Relaxed structures from a DFT study of interstitial H in amorphous In-Ga oxide (In:Ga = 1:1)

They can include metastable forms and reference structures, such as a clean host or a free molecule. Learned potentials proposed many of the starting structures, and made any amorphous part.

A periodic cell (Ga36In36O108), relaxed in r2SCAN:
180
Lattice="13.2311 0 0 0 13.2311 0 0 0 13.2311" pbc="T T T"
O 6.716 3.977 0.201
O 2.915 11.616 0.224
O 9.195 5.088 0.303
O 10.724 7.635 0.254
In 4.731 10.52 0.347
In 3.334 0.571 0.363
In 11.163 1.025 0.391
O 7.089 6.745 0.371
In 11.067 4.211 0.778
O 1.79 4.82 0.849
O 4.277 8.537 0.852
O 12.721 2.637 1.031
O 9.253 11.669 1.105
O 12.403 5.748 1.223
O 4.558 5.776 1.168
Ga 7.702 5.149 1.445
O 1.772 7.574 1.444
Ga 0.327 9.058 1.41
O 12.089 10.318 1.367
O 6.231 11.518 1.373
In 6.034 2.509 1.597
O 12.215 13.09 1.64
O 1.967 0.769 1.921
O 9.62 1.234 1.907
Ga 3.364 4.612 1.903
In 7.873 10.224 1.924
In 5.649 7.426 1.982
O 4.008 2.909 2.119
Ga 10.829 7.921 2.112
Ga 3.054 8.805 2.336
O 4.23 0.076 2.411
O 1.558 9.935 2.391
In 0.759 6.006 2.545
O 9.381 8.953 2.598
Ga 9.269 12.774 2.572
O 12.674 7.965 2.708
O 4.02 10.421 2.733
In 2.421 11.876 2.688
In 0.106 1.195 2.801
O 7.23 3.838 2.794
O 10.385 3.913 2.758
Ga 12.077 11.548 2.827
O 7.164 6.324 2.868
Ga 5.946 12.643 2.853
O 6.69 1.156 3.085
Ga 3.222 1.604 3.242
O 6.68 8.967 3.247
O 10.148 6.628 3.271
Ga 10.217 2.224 3.357
O 2.525 5.233 3.42
O 7.836 11.96 3.478
O 4.061 7.798 3.618
O 0.448 12.23 3.586
O 10.587 12.301 3.766
O 1.573 2.274 3.967
Ga 10.953 5.183 3.977
O 12.776 5.289 4.089
In 8.455 7.69 4.054
O 11.85 10.086 4.123
O 11.822 1.761 4.169
Ga 6.656 5.004 4.196
Ga 13.106 8.752 4.416
In 5.13 9.814 4.413
O 5.48 11.987 4.622
O 9.179 1.555 4.72
Ga 7.345 1.797 4.75
O 4.861 5.071 4.715
Ga 3.391 6.345 4.674
O 4.251 1.616 4.84
O 1.474 7.173 4.841
O 2.661 12.398 4.79
O 1.142 9.803 5.229
O 7.683 6.122 5.312
Ga 1.056 11.656 5.433
In 10.898 0.29 5.478
O 6.875 3.456 5.504
Ga 4.193 13.076 5.507
Ga 0.089 6.112 5.633
In 7.49 11.959 5.596
Ga 1.345 2.743 5.688
O 10.486 4.737 5.675
O 9.288 8.762 5.715
O 12.242 7.756 5.766
In 10.809 10.237 5.852
In 4.713 3.389 5.991
O 6.882 0.643 6.132
O 4.004 9.644 6.12
O 12.638 12.331 6.095
O 6.838 10.082 6.228
O 0.136 3.974 6.386
O 9.54 11.939 6.447
In 8.534 4.737 6.534
O 3.484 6.809 6.538
In 2.257 8.582 6.508
O 2.733 3.493 6.66
O 1.375 1.302 6.904
In 11.439 3.372 6.979
Ga 8.135 8.94 7.104
O 11.641 1.327 7.182
O 4.254 13.197 7.318
O 9.42 3.083 7.43
O 0.292 6.38 7.434
O 1.638 11.361 7.362
Ga 13.163 0.29 7.452
O 11.935 9.868 7.582
Ga 12.594 8.019 7.664
In 5.288 9.404 7.689
Ga 2.85 1.997 8.041
O 4.742 2.583 7.994
O 6.846 8.066 8.024
In 6.068 0.796 8.146
O 8.716 5.906 8.208
In 0.883 4.662 8.341
Ga 3.998 6.394 8.286
O 1.072 8.792 8.271
Ga 9.123 11.739 8.325
O 9.038 9.85 8.428
O 5.556 5.386 8.485
Ga 0.252 10.694 8.483
O 7.438 12.372 8.56
In 3.097 12.017 8.758
O 7.144 2.508 8.954
O 11.98 4.295 8.955
O 4.133 8.141 8.986
O 4.88 10.919 8.978
O 13.155 12.526 8.972
Ga 8.947 2.652 9.1
O 2.644 5.503 9.128
O 11.436 7.6 9.074
O 1.724 3.011 9.326
O 2.565 0.707 9.365
Ga 5.851 3.78 9.364
In 10.354 5.882 9.435
In 7.224 6.631 9.532
O 10.474 11.713 9.503
In 10.769 9.563 9.68
O 9.851 1.282 9.899
O 12.814 9.916 10.124
O 5.508 0.302 10.229
O 9.645 4.002 10.295
O 2.119 10.898 10.347
In 6.305 11.612 10.335
In 1.285 8.738 10.534
In 11.869 12.803 10.577
Ga 1.449 1.538 10.678
In 2.976 4.155 10.715
O 6.969 4.781 10.742
O 9.092 7.099 10.713
O 12.8 1.472 10.821
O 4.823 3.083 10.759
In 11.54 3.104 10.775
Ga 4.655 8.654 10.775
O 5.996 7.426 11.053
Ga 8.887 0.472 11.252
O 8.042 12.053 11.425
Ga 5.771 1.619 11.462
O 0.938 6.78 11.456
O 3.038 8.542 11.633
O 5.338 10.231 11.59
O 7.638 1.763 11.745
O 3.797 5.625 11.809
O 10.537 10.111 11.826
O 2.114 0.341 11.942
Ga 1.733 11.778 11.908
O 1.813 2.95 11.977
In 8.401 3.731 12.045
O 12.436 4.513 12.133
O 13.097 11.845 12.129
O 10.392 13.02 12.143
In 5.756 5.656 12.331
O 10.353 2.699 12.612
In 12.492 6.775 12.628
Ga 9.109 11.053 12.587
In 8.761 7.665 12.663
Ga 12.133 10.387 12.706
O 0.065 8.907 12.793
In 2.656 6.906 12.898
O 8.063 9.566 13.108
O 5.192 1.353 13.188
Ga 0.627 3.679 13.172
